Relaxed structures from a DFT study of interstitial H in amorphous Ga-Zn oxide (Ga:Zn = 5:1)

They can include metastable forms and reference structures, such as a clean host or a free molecule. Learned potentials proposed many of the starting structures, and made any amorphous part.

A periodic cell (Ga60HO102Zn12, charge -1), relaxed in r2SCAN:
175
Lattice="12.8622 0 0 0 12.8622 0 0 0 12.8622" pbc="T T T"
Ga 4.396 1.596 0.034
Ga 4.989 7.676 0.019
O 2.646 2.173 0.128
O 9.582 8.316 0.101
O 12.238 6.583 0.156
O 10.584 1.11 0.3
O 2.083 5.722 0.449
O 7.832 1.208 0.533
O 6.678 8.332 0.47
Ga 2.606 9.892 0.464
O 7.998 5.596 0.582
O 4.92 5.921 0.594
Ga 8.188 7.347 0.926
O 1.115 8.733 0.858
Ga 9.877 9.965 0.995
O 5.865 11.141 1.041
O 0.46 0.315 1.123
O 3.79 8.551 1.112
O 10.518 4.704 1.41
O 2.829 11.513 1.367
O 0.366 3.898 1.497
Ga 3.494 5.522 1.63
Ga 11.607 0.666 1.745
Ga 12.223 5.468 1.684
O 4.576 1.032 1.833
Ga 6.675 9.689 1.801
O 8.373 10.442 1.933
Ga 7.478 1.785 2.213
Zn 4.574 11.979 2.208
Zn 12.774 8.484 2.32
O 10.989 9.326 2.316
O 3.289 3.803 2.422
Ga 1.624 12.439 2.447
O 6.184 3.085 2.493
O 10.774 12.099 2.454
Ga 1.506 3.197 2.719
O 8.46 7.746 2.677
Ga 10.327 3.464 2.77
Ga 4.52 2.493 2.932
O 0.568 10.986 2.891
O 8.562 3.141 2.955
O 12.773 6.607 3.021
Zn 4.056 8.278 3.037
O 11.412 1.99 3.052
O 1.78 1.466 3.226
O 6.02 5.888 3.197
O 5.92 8.822 3.223
Zn 8.979 11.83 3.203
O 7.626 0.335 3.331
O 3.34 6.403 3.263
Ga 7.188 4.399 3.54
Ga 11.698 10.865 3.598
Ga 9.592 8.746 3.832
Ga 7.007 7.382 4.016
O 5.231 11.755 4.088
O 3.182 9.514 4.225
O 2.486 12.069 4.174
O 1.121 4.22 4.259
O 10.82 4.41 4.281
O 12.765 9.17 4.292
Ga 1.502 10.215 4.404
O 10.016 10.512 4.38
O 8.158 5.689 4.469
Ga 2.107 5.782 4.511
O 4.245 1.927 4.713
O 10.618 7.44 4.712
Ga 2.728 0.902 4.766
Ga 4.983 5.575 4.758
Ga 6.684 12.581 4.794
Zn 11.327 1.252 4.915
O 5.973 4 4.98
Ga 12.48 7.417 4.96
O 8.118 8.533 5.032
O 12.142 12.314 5.011
Ga 9.826 5.822 5.052
Ga 12.386 4.191 5.233
Ga 4.348 10.566 5.19
O 1.488 7.269 5.293
O 5.618 7.08 5.54
O 9.661 0.676 5.67
O 3.423 5.13 5.68
O 7.813 11.434 5.676
Ga 5.552 2.613 6.044
Zn 9.889 11.646 6.037
O 6.545 1.03 6.11
O 12.352 2.592 6.106
O 12.366 5.769 6.076
O 5.532 9.581 6.212
Ga 7.343 9.725 6.162
O 1.735 0.938 6.303
O 1.254 10.59 6.276
Ga 0.568 12.333 6.31
Ga 8.335 1.302 6.75
O 8.016 3.084 6.814
O 3.764 11.448 6.76
O 9.935 5.579 6.896
Ga 4.845 7.893 7.029
O 12.487 8.033 7.044
O 3.086 8.592 7.049
Ga 0.925 2.322 7.239
Ga 1.498 7.641 7.151
O 10.657 10.339 7.188
Ga 3.441 4.909 7.546
O 4.778 3.275 7.569
Ga 11.416 6.576 7.621
Zn 12.487 10.074 7.612
Ga 9.064 4.197 7.709
O 7.921 9.09 7.805
Ga 2.586 10.239 7.763
O 2.096 3.612 7.891
O 12.829 12.168 8.002
O 4.693 6.156 8.125
O 1.977 6.219 8.194
Ga 4.94 11.69 8.193
Ga 9.64 9.396 8.315
O 8.798 0.494 8.367
O 6.641 11.21 8.508
O 10.148 7.652 8.74
O 5.253 8.527 8.735
O 1.131 9.401 8.718
O 4.582 0.486 8.793
O 10.201 3.229 8.823
O 0.667 1.789 8.98
O 8.184 5.237 8.993
Ga 4.908 2.247 9.106
O 12.146 5.694 9.082
Ga 6.755 9.438 9.324
O 3.589 10.83 9.293
Ga 9.827 1.54 9.442
Zn 7.993 12.043 9.617
Ga 0.099 0.012 9.702
Ga 1.881 2.99 9.718
Ga 1.012 5.997 9.728
Ga 8.793 6.852 9.732
O 6.589 2.532 9.832
Ga 5.356 6.935 9.788
O 9.377 10.48 9.815
Zn 11.062 4.533 10.049
Ga 7.021 4.311 10.056
O 7.287 7.75 10.144
Zn 3.417 0.143 10.349
O 11.332 0.846 10.302
O 3.488 2.366 10.266
O 12.465 11.131 10.422
Ga 0.615 9.421 10.531
O 1.437 4.49 10.669
O 5.751 5.386 10.73
Ga 3.98 9.716 10.812
O 5.856 10.176 10.849
O 1.59 0.035 10.926
O 1.028 7.43 10.878
Ga 10.809 10.595 10.953
O 8.935 1.4 11.061
O 9.877 6.177 11.191
O 4.352 7.846 11.155
O 11.667 8.919 11.187
O 2.135 9.808 11.486
O 7.605 12.16 11.53
O 7.974 3.879 11.636
Ga 7.29 2.108 11.725
O 10.758 3.742 11.712
O 4.737 0.107 11.833
Ga 11.368 2.033 11.786
O 0.277 2.353 11.895
Ga 10.949 7.474 12.022
Ga 5.953 11.55 12.1
H 4.108 10.44 12.343
Ga 9.067 0.069 12.466
Ga 1.337 0.984 12.477
O 5.721 2.797 12.511
O 10.12 11.273 12.548
Zn 1.413 3.905 12.588
Ga 9.411 4.739 12.557
Zn 6.227 4.733 12.713
Ga 1.178 7.197 12.701

A periodic cell (Ga60HO102Zn12, charge -1), relaxed in HSE06:
175
Lattice="12.8622 0 0 0 12.8622 0 0 0 12.8622" pbc="T T T"
Ga 4.395 1.603 0.035
Ga 4.999 7.693 0.019
O 2.646 2.171 0.109
O 12.235 6.586 0.144
O 9.594 8.32 0.105
O 10.583 1.093 0.297
O 2.107 5.715 0.374
O 7.836 1.217 0.544
O 6.69 8.337 0.464
Ga 2.589 9.895 0.464
O 8.007 5.611 0.565
O 4.938 5.947 0.619
Ga 8.198 7.355 0.917
O 1.129 8.708 0.856
Ga 9.867 9.967 0.997
O 5.869 11.138 1.041
O 0.461 0.314 1.134
O 3.823 8.613 1.089
O 10.517 4.686 1.395
O 2.82 11.507 1.368
O 0.383 3.934 1.507
Ga 3.48 5.53 1.601
Ga 11.603 0.663 1.743
Ga 12.202 5.473 1.67
O 4.559 1.038 1.83
Ga 6.669 9.681 1.797
O 8.367 10.428 1.941
Ga 7.483 1.776 2.227
Zn 4.574 11.981 2.2
Zn 12.764 8.488 2.303
O 10.987 9.338 2.312
O 3.293 3.818 2.415
Ga 1.622 12.434 2.448
O 10.777 12.1 2.46
O 6.185 3.059 2.552
Ga 1.513 3.222 2.722
O 8.461 7.745 2.668
Ga 10.326 3.464 2.767
Ga 4.503 2.494 2.925
O 8.564 3.138 2.947
O 0.569 10.986 2.904
O 11.396 1.985 3.044
O 12.708 6.619 3.004
Zn 4.036 8.286 3.02
O 3.217 6.48 3.146
O 1.783 1.49 3.218
O 5.917 8.789 3.205
Zn 8.982 11.816 3.201
O 7.632 0.325 3.337
O 5.977 5.853 3.296
Ga 7.197 4.374 3.565
Ga 11.699 10.864 3.595
Ga 9.592 8.74 3.831
Ga 7.013 7.377 4
O 5.227 11.758 4.096
O 3.179 9.529 4.229
O 2.483 12.089 4.167
O 1.149 4.244 4.265
O 10.832 4.413 4.268
O 12.778 9.153 4.281
O 8.181 5.689 4.433
Ga 1.496 10.21 4.407
O 10.026 10.501 4.379
Ga 2.182 5.784 4.483
O 4.231 1.943 4.712
O 10.612 7.445 4.721
Ga 2.709 0.92 4.756
Ga 6.692 12.564 4.795
Zn 11.323 1.248 4.917
Ga 5.134 5.527 4.947
Ga 12.483 7.389 4.91
O 8.111 8.534 5.014
O 12.15 12.314 5.013
O 6.079 3.953 5.073
Ga 9.837 5.819 5.05
Ga 12.404 4.206 5.215
Ga 4.335 10.579 5.198
O 1.484 7.225 5.283
O 5.703 7.08 5.634
O 9.665 0.657 5.682
O 3.48 5.146 5.675
O 7.812 11.41 5.666
Zn 9.888 11.625 6.036
O 6.553 1.004 6.117
Ga 5.532 2.555 6.056
O 12.364 2.609 6.086
O 12.335 5.78 6.056
O 5.518 9.582 6.204
Ga 7.33 9.707 6.154
O 1.724 0.941 6.292
O 1.254 10.593 6.271
Ga 0.569 12.33 6.314
Ga 8.344 1.283 6.761
O 8.055 3.056 6.842
O 3.754 11.433 6.778
O 9.929 5.577 6.893
Ga 4.838 7.91 7.048
Ga 1.493 7.61 7.118
O 12.505 8.027 7.053
O 3.07 8.578 7.055
Ga 0.916 2.319 7.231
O 10.657 10.34 7.211
O 4.773 3.251 7.568
Ga 3.427 4.912 7.552
Ga 11.409 6.588 7.608
Zn 12.49 10.062 7.599
Ga 9.085 4.188 7.713
O 7.915 9.106 7.803
Ga 2.577 10.225 7.773
O 2.098 3.606 7.866
O 12.837 12.177 8.005
O 4.676 6.149 8.141
O 1.968 6.204 8.181
Ga 4.924 11.685 8.21
Ga 9.63 9.398 8.322
O 8.799 0.491 8.384
O 6.622 11.207 8.518
O 10.133 7.652 8.726
O 5.246 8.525 8.745
O 1.123 9.436 8.733
O 4.571 0.482 8.803
O 10.219 3.218 8.82
O 0.665 1.799 8.97
O 8.198 5.218 9
Ga 4.908 2.239 9.111
O 12.136 5.708 9.07
Ga 6.748 9.433 9.322
O 3.59 10.812 9.297
Ga 9.824 1.541 9.45
Zn 7.983 12.035 9.62
Ga 0.091 0.018 9.703
Ga 1.883 2.996 9.691
Ga 0.999 6.003 9.715
Ga 8.793 6.842 9.723
Ga 5.357 6.933 9.794
O 9.377 10.476 9.823
O 6.575 2.534 9.852
Zn 11.084 4.516 10.033
Ga 7.026 4.305 10.057
O 7.285 7.735 10.117
O 11.334 0.864 10.301
O 3.482 2.38 10.251
Zn 3.411 0.16 10.367
O 12.457 11.147 10.444
Ga 0.616 9.442 10.536
O 1.401 4.479 10.636
O 5.759 5.384 10.725
Ga 3.991 9.721 10.817
O 1.577 0.058 10.927
O 1.018 7.431 10.863
O 5.875 10.167 10.854
Ga 10.806 10.598 10.96
O 8.937 1.41 11.07
O 9.875 6.192 11.189
O 4.364 7.855 11.158
O 11.67 8.929 11.189
O 2.137 9.797 11.496
O 7.588 12.185 11.532
O 7.97 3.882 11.638
Ga 7.29 2.116 11.741
O 10.746 3.744 11.699
O 4.741 0.121 11.836
Ga 11.35 2.035 11.793
O 0.252 2.356 11.936
Ga 10.95 7.482 12.013
Ga 5.943 11.549 12.098
H 4.107 10.514 12.303
Ga 9.056 0.074 12.465
Ga 1.324 0.991 12.484
O 5.726 2.803 12.535
Ga 9.41 4.747 12.542
O 10.097 11.271 12.548
Zn 1.411 3.904 12.57
Zn 6.22 4.75 12.698
Ga 1.175 7.189 12.68

A periodic cell (Ga60HO102Zn12, charge -1), relaxed in r2SCAN:
175
Lattice="12.8622 0 0 0 12.8622 0 0 0 12.8622" pbc="T T T"
Ga 5.025 7.728 0.028
O 12.303 6.576 0.051
O 9.643 8.346 0.11
O 10.617 1.186 0.242
Ga 4.413 1.729 0.255
O 2.18 5.755 0.426
O 2.67 2.439 0.481
O 8.106 5.587 0.475
O 6.732 8.331 0.462
O 7.818 1.147 0.576
Ga 2.532 9.922 0.584
O 5.014 6.002 0.675
O 1.096 8.741 0.802
Ga 8.254 7.327 0.894
Ga 9.867 9.997 1
O 3.869 8.725 1.069
O 5.729 11.072 1.088
O 0.505 0.453 1.2
O 10.582 4.623 1.204
O 0.405 3.894 1.401
O 2.828 11.506 1.464
Ga 12.249 5.445 1.567
Ga 11.611 0.705 1.715
Ga 3.573 5.547 1.654
Ga 6.67 9.671 1.801
O 8.343 10.477 1.909
O 4.565 1.058 2.005
Ga 7.459 1.776 2.248
Zn 12.751 8.543 2.276
O 10.983 9.377 2.332
Zn 4.566 11.997 2.305
O 10.732 12.141 2.394
Ga 1.634 3.159 2.54
Ga 1.609 12.505 2.518
O 6.172 3.045 2.647
Ga 10.311 3.488 2.641
O 3.388 3.919 2.63
O 8.459 7.765 2.665
O 8.559 3.165 2.908
O 12.665 6.645 2.898
O 0.553 11.001 2.881
O 11.355 2.017 3.02
Zn 4.03 8.352 3.045
O 3.233 6.565 3.144
Ga 4.51 2.501 3.156
O 5.914 8.799 3.23
Zn 8.957 11.861 3.184
O 1.85 1.505 3.297
O 5.963 5.865 3.335
O 7.605 0.34 3.391
Ga 7.19 4.379 3.589
Ga 11.66 10.929 3.552
Ga 9.578 8.776 3.853
Ga 7.013 7.385 4.005
O 1.144 4.236 4.116
O 10.832 4.501 4.1
O 5.236 11.732 4.151
O 12.8 9.138 4.291
O 3.153 9.549 4.3
O 2.432 12.103 4.26
Ga 2.238 5.7 4.42
Ga 1.467 10.276 4.429
O 9.982 10.558 4.359
O 8.173 5.698 4.459
O 10.607 7.478 4.728
Ga 12.49 7.33 4.767
Ga 2.672 0.934 4.914
Zn 11.236 1.298 4.879
O 4.223 1.935 4.917
O 12.09 12.361 4.903
Ga 6.688 12.554 4.859
Ga 12.402 4.224 5.039
Ga 5.135 5.552 5.004
Ga 9.855 5.826 5.027
O 8.095 8.541 5.046
O 6.063 3.966 5.112
O 1.48 7.141 5.204
Ga 4.32 10.601 5.268
O 9.616 0.673 5.695
O 3.477 5.146 5.719
O 5.68 7.116 5.694
O 7.792 11.407 5.769
O 12.285 2.678 5.986
O 12.278 5.779 5.96
Zn 9.89 11.642 6.075
O 6.509 0.937 6.225
Ga 5.686 2.607 6.231
Ga 7.301 9.694 6.203
O 5.478 9.598 6.323
O 1.13 10.675 6.316
Ga 0.357 12.396 6.342
O 1.562 0.971 6.392
Ga 8.306 1.223 6.833
O 3.726 11.514 6.806
O 7.837 2.995 6.949
O 9.911 5.492 6.867
Ga 1.513 7.454 7.016
Ga 4.79 7.924 7.124
O 2.995 8.566 7.08
O 10.594 10.175 7.083
Ga 0.772 2.448 7.228
O 12.579 7.943 7.182
Zn 12.408 9.903 7.508
Ga 3.453 4.851 7.603
Ga 11.388 6.527 7.602
O 4.804 3.296 7.693
Ga 8.971 4.168 7.701
Ga 2.49 10.256 7.698
O 12.186 12.415 7.814
O 2.139 3.52 7.908
O 7.838 9.151 7.894
O 2.002 6.147 8.188
O 4.696 6.163 8.177
Ga 9.597 9.376 8.338
Ga 4.825 11.755 8.336
O 8.767 0.372 8.401
O 10.093 3.069 8.68
O 10.096 7.613 8.695
O 1.021 9.72 8.791
O 6.508 11.22 8.797
O 5.114 8.557 8.9
O 0.128 2.367 8.972
O 8.13 5.224 8.991
O 12.148 5.641 9.038
O 4.501 0.482 9.093
Ga 4.79 2.26 9.234
O 3.497 10.727 9.233
O 1.679 0.053 9.434
Ga 6.672 9.446 9.434
H 1.984 11.992 9.408
Ga 9.715 1.483 9.499
Ga 12.684 12.823 9.508
Zn 11.624 3.886 9.591
Ga 0.969 6.082 9.71
Ga 1.7 3.019 9.776
Ga 8.789 6.812 9.75
Ga 5.376 6.85 9.845
O 9.491 10.496 9.821
Zn 8.008 12.014 9.767
O 6.475 2.514 9.957
Ga 7.06 4.246 10.108
O 7.253 7.746 10.148
O 11.239 0.816 10.342
O 3.342 2.494 10.366
Ga 3.944 9.477 10.547
Ga 0.716 9.543 10.606
O 12.561 11.273 10.615
O 1.348 4.588 10.689
Zn 3.289 0.414 10.764
O 5.825 5.351 10.809
O 1.158 7.555 10.831
O 8.695 1.169 11.01
Ga 10.882 10.627 10.999
O 5.577 10.146 11.104
O 9.861 6.249 11.207
O 4.295 7.709 11.188
O 11.761 8.965 11.194
O 10.929 3.675 11.422
O 8.102 3.752 11.596
O 2.366 9.927 11.56
O 0.551 2.178 11.705
O 7.723 11.796 11.713
Ga 11.595 2.019 11.784
Ga 7.193 2.071 11.802
O 5.009 0.334 11.979
Ga 10.985 7.505 11.98
Ga 5.976 11.605 12.204
Ga 9.562 4.69 12.345
Ga 9.083 0.033 12.503
Zn 1.528 3.931 12.548
Ga 1.671 0.901 12.564
O 10.236 11.307 12.598
O 5.763 2.914 12.7
Ga 1.237 7.183 12.656
Zn 6.329 4.811 12.785

A periodic cell (Ga60HO102Zn12, charge -1), relaxed in HSE06:
175
Lattice="12.8622 0 0 0 12.8622 0 0 0 12.8622" pbc="T T T"
Ga 5.027 7.724 0.031
O 12.295 6.582 0.054
O 9.649 8.351 0.122
O 10.612 1.167 0.249
Ga 4.411 1.72 0.229
O 2.178 5.757 0.402
O 2.683 2.438 0.458
O 8.11 5.599 0.469
O 6.733 8.326 0.463
O 7.823 1.16 0.581
Ga 2.531 9.915 0.58
O 5.01 6.001 0.679
O 1.103 8.733 0.803
Ga 8.258 7.332 0.894
Ga 9.865 10 1.009
O 3.874 8.728 1.063
O 5.742 11.071 1.08
O 0.494 0.441 1.22
O 10.579 4.625 1.218
O 0.411 3.918 1.421
O 2.822 11.488 1.473
Ga 3.555 5.548 1.636
Ga 12.238 5.451 1.567
Ga 11.603 0.702 1.724
Ga 6.668 9.665 1.795
O 8.341 10.461 1.919
O 4.563 1.056 1.982
Ga 7.46 1.773 2.256
Zn 12.755 8.559 2.281
O 10.982 9.383 2.339
Zn 4.571 11.996 2.293
O 10.729 12.135 2.398
Ga 1.6 12.486 2.512
Ga 1.621 3.178 2.562
O 3.378 3.922 2.616
O 6.171 3.024 2.69
Ga 10.304 3.495 2.654
O 8.468 7.759 2.663
O 8.553 3.17 2.905
O 12.654 6.653 2.891
O 0.547 10.983 2.89
O 11.332 2.014 3.021
Zn 4.027 8.351 3.045
Ga 4.489 2.494 3.118
O 3.216 6.566 3.119
O 5.918 8.782 3.218
Zn 8.956 11.846 3.189
O 1.859 1.517 3.282
O 7.605 0.33 3.386
O 5.971 5.853 3.368
Ga 7.193 4.364 3.619
Ga 11.656 10.937 3.557
Ga 9.586 8.77 3.852
Ga 7.027 7.377 3.991
O 1.151 4.245 4.132
O 10.836 4.5 4.112
O 5.226 11.744 4.16
O 12.814 9.123 4.303
O 3.153 9.561 4.301
O 2.407 12.113 4.254
Ga 2.267 5.696 4.417
Ga 1.464 10.275 4.437
O 9.991 10.548 4.368
O 8.185 5.694 4.456
Ga 12.495 7.314 4.746
O 10.611 7.475 4.726
Ga 2.646 0.942 4.897
Zn 11.227 1.296 4.89
O 4.202 1.937 4.89
O 12.101 12.365 4.897
Ga 6.692 12.554 4.856
Ga 12.406 4.231 5.048
Ga 5.181 5.546 5.049
Ga 9.861 5.828 5.037
O 8.095 8.539 5.032
O 6.092 3.96 5.154
O 1.483 7.116 5.205
Ga 4.324 10.601 5.271
O 9.605 0.662 5.694
O 3.503 5.148 5.713
O 5.699 7.116 5.722
O 7.78 11.393 5.757
O 12.291 2.684 5.987
O 12.277 5.786 5.957
Zn 9.875 11.634 6.08
O 6.519 0.957 6.201
Ga 5.605 2.57 6.184
Ga 7.297 9.681 6.193
O 5.477 9.591 6.314
O 1.126 10.683 6.322
Ga 0.353 12.399 6.344
O 1.56 0.975 6.381
Ga 8.312 1.248 6.828
O 3.725 11.49 6.816
O 7.902 3.012 6.943
O 9.925 5.505 6.875
Ga 1.521 7.432 7.007
Ga 4.788 7.924 7.127
O 2.99 8.557 7.082
O 10.608 10.202 7.124
Ga 0.761 2.433 7.234
O 12.599 7.925 7.204
Zn 12.423 9.868 7.481
Ga 3.462 4.848 7.593
Ga 11.395 6.526 7.609
O 4.793 3.267 7.677
Ga 9.01 4.171 7.714
Ga 2.489 10.245 7.702
O 12.178 12.514 7.798
O 2.138 3.53 7.869
O 7.845 9.158 7.883
O 2.01 6.143 8.191
O 4.693 6.153 8.182
Ga 9.595 9.377 8.344
Ga 4.817 11.738 8.346
O 8.756 0.399 8.406
O 10.123 3.081 8.704
O 10.097 7.619 8.697
O 1.018 9.74 8.796
O 6.5 11.203 8.792
O 5.12 8.543 8.894
O 0.164 2.386 8.988
O 8.149 5.221 8.998
O 12.156 5.647 9.043
O 4.509 0.472 9.081
Ga 4.812 2.242 9.224
O 3.502 10.702 9.234
O 1.668 0.007 9.423
Ga 6.671 9.435 9.42
H 1.942 11.942 9.426
Ga 9.724 1.493 9.498
Ga 12.675 12.823 9.507
Zn 11.649 3.891 9.623
Ga 1.745 3.062 9.728
Ga 0.974 6.091 9.708
Ga 8.793 6.813 9.747
Zn 8.001 12.017 9.744
Ga 5.377 6.849 9.842
O 9.48 10.488 9.829
O 6.48 2.524 9.961
Ga 7.066 4.251 10.101
O 7.257 7.745 10.13
O 11.248 0.838 10.342
O 3.354 2.493 10.332
Ga 0.708 9.549 10.605
Ga 3.948 9.476 10.56
O 12.535 11.269 10.6
Zn 3.261 0.41 10.745
O 1.362 4.592 10.675
O 5.834 5.354 10.799
O 1.146 7.557 10.832
O 8.719 1.204 11.022
Ga 10.868 10.622 11.006
O 5.58 10.147 11.1
O 9.859 6.266 11.212
O 4.309 7.714 11.188
O 11.76 8.972 11.206
O 10.916 3.684 11.443
O 8.095 3.776 11.6
O 2.361 9.921 11.56
O 7.705 11.845 11.691
Ga 11.57 2.023 11.8
Ga 7.216 2.093 11.81
O 0.511 2.199 11.77
O 4.97 0.309 11.974
Ga 10.982 7.513 11.986
Ga 5.97 11.609 12.194
Ga 9.558 4.705 12.349
Ga 9.075 0.045 12.497
Zn 1.516 3.917 12.544
Ga 1.648 0.913 12.566
O 10.206 11.301 12.594
O 5.772 2.903 12.703
Ga 1.226 7.182 12.652
Zn 6.326 4.815 12.772

A periodic cell (Ga60HO102Zn12, charge -1), relaxed in r2SCAN:
175
Lattice="12.8622 0 0 0 12.8622 0 0 0 12.8622" pbc="T T T"
Zn 6.345 4.845 0.048
O 12.315 6.552 0.049
O 9.705 8.312 0.047
O 10.696 1.128 0.107
Ga 5.04 7.718 0.094
Ga 4.593 1.652 0.162
O 2.217 5.71 0.342
O 8.128 5.587 0.497
O 6.747 8.329 0.462
O 7.964 1.214 0.586
Ga 2.523 9.898 0.563
O 5.031 6.029 0.846
Ga 8.294 7.354 0.792
O 1.128 8.691 0.813
Ga 9.93 9.979 0.916
O 0.595 0.453 0.963
O 3.893 8.759 1.103
O 5.788 11.108 1.098
O 10.555 4.66 1.306
O 2.88 11.557 1.274
O 0.427 3.909 1.403
Ga 11.7 0.714 1.584
Ga 12.231 5.466 1.603
Ga 3.496 5.555 1.677
Ga 6.713 9.686 1.787
O 4.495 1.028 1.903
O 8.412 10.441 1.859
Ga 7.524 1.783 2.257
Zn 12.775 8.457 2.293
O 11.032 9.365 2.269
Zn 4.561 11.961 2.317
O 10.817 12.162 2.298
Ga 1.632 12.5 2.333
O 3.286 3.819 2.405
O 8.556 7.743 2.576
Ga 1.49 3.257 2.723
Ga 10.309 3.486 2.707
O 0.631 10.986 2.746
O 6.186 3.015 2.763
O 11.418 2.023 2.908
O 12.744 6.603 2.942
Ga 4.462 2.501 2.983
O 8.57 3.135 3.029
Zn 4.069 8.32 3.066
Zn 9.041 11.88 3.087
O 1.74 1.513 3.189
O 3.154 6.563 3.165
O 5.975 8.727 3.184
O 7.63 0.284 3.321
Ga 11.727 10.931 3.452
O 5.906 5.903 3.655
Ga 7.166 4.301 3.812
Ga 7.162 7.328 3.826
Ga 9.648 8.796 3.789
O 5.276 11.738 4.138
O 2.538 12.1 4.06
O 10.869 4.482 4.154
O 12.835 9.193 4.226
O 1.189 4.29 4.263
O 3.221 9.577 4.283
O 10.032 10.584 4.274
O 8.245 5.69 4.376
Ga 1.523 10.296 4.352
Ga 2.236 5.834 4.58
O 4.13 1.927 4.728
O 10.659 7.491 4.664
O 12.218 12.397 4.706
Ga 2.599 0.909 4.753
Zn 11.258 1.257 4.75
Ga 6.764 12.521 4.828
Ga 9.906 5.853 5.023
Ga 12.534 7.464 4.96
O 8.118 8.492 4.963
Ga 12.402 4.247 5.145
O 6.071 3.945 5.328
Ga 4.303 10.689 5.299
Ga 5.214 5.585 5.373
O 1.541 7.296 5.364
O 9.643 0.603 5.546
O 3.456 5.144 5.835
O 7.808 11.36 5.773
O 12.248 2.628 5.957
O 12.312 5.807 6.012
Zn 9.86 11.603 6.05
O 6.585 1.017 6.098
Ga 5.39 2.437 6.071
O 1.557 0.94 6.241
Ga 7.372 9.622 6.174
O 1.181 10.714 6.223
Ga 0.339 12.37 6.24
O 5.536 9.662 6.262
O 5.657 6.938 6.421
Ga 8.408 1.348 6.671
O 8.262 3.136 6.663
O 3.839 11.643 6.839
O 9.909 5.648 6.877
O 12.489 8.064 6.961
O 10.453 10.041 6.956
Ga 0.756 2.338 7.148
Ga 1.523 7.834 7.198
Ga 4.761 8.263 7.209
O 3.039 8.894 7.166
O 4.44 2.929 7.524
Zn 12.3 10.019 7.459
Ga 11.385 6.645 7.582
O 12.006 12.196 7.6
Ga 9.056 4.278 7.745
Ga 3.214 4.793 7.685
O 1.742 3.675 7.944
O 7.787 9.074 7.884
Ga 2.352 10.665 7.861
O 2.044 6.378 8.211
O 8.745 0.549 8.298
Ga 9.537 9.376 8.351
Ga 4.947 11.748 8.367
O 10.16 7.662 8.738
O 0.991 9.44 8.675
O 1.635 12.228 8.707
O 0.334 1.757 8.836
O 10.123 3.296 8.917
O 4.444 5.256 8.927
O 6.581 11.165 8.92
O 8.108 5.311 9.013
O 12.163 5.783 9.024
O 5.213 8.268 9.046
O 4.455 0.408 9.228
Ga 4.745 2.2 9.175
Ga 12.738 12.731 9.219
O 3.671 10.666 9.291
Ga 9.71 1.581 9.452
Ga 6.737 9.371 9.566
Ga 1.003 6.098 9.691
O 9.62 10.67 9.677
Zn 8.124 12.074 9.736
Ga 1.372 2.968 9.784
Ga 8.81 6.886 9.779
O 6.342 2.676 9.952
Zn 11.141 4.582 10.033
Ga 4.95 6.599 9.992
O 11.218 0.764 10.197
O 3.196 2.654 10.166
Ga 7.045 4.356 10.198
Zn 2.796 12.589 10.216
O 7.803 8.191 10.456
Ga 0.714 9.494 10.52
O 12.62 11.258 10.463
Ga 3.961 9.451 10.644
O 1.167 4.569 10.687
O 1.167 7.539 10.845
O 8.626 1.084 10.911
Ga 10.94 10.664 10.927
O 6.163 5.705 11.043
H 3.242 2.566 11.162
O 9.98 6.117 11.152
O 11.782 8.97 11.151
O 5.591 10.087 11.213
O 4.14 7.671 11.32
O 0.579 2.166 11.534
O 2.336 9.937 11.53
Ga 11.612 1.941 11.605
O 8.14 3.677 11.573
O 10.972 3.652 11.656
O 7.891 11.655 11.744
Ga 7.121 1.976 11.773
Ga 11.035 7.482 11.922
O 5.602 0.511 11.958
Ga 1.717 0.748 12.211
Ga 6.139 11.585 12.206
Ga 9.14 0.026 12.464
Ga 9.514 4.613 12.469
Zn 1.492 3.896 12.559
Ga 1.247 7.155 12.65
O 10.362 11.294 12.558
O 2.873 2.257 12.697
O 5.826 2.994 12.773
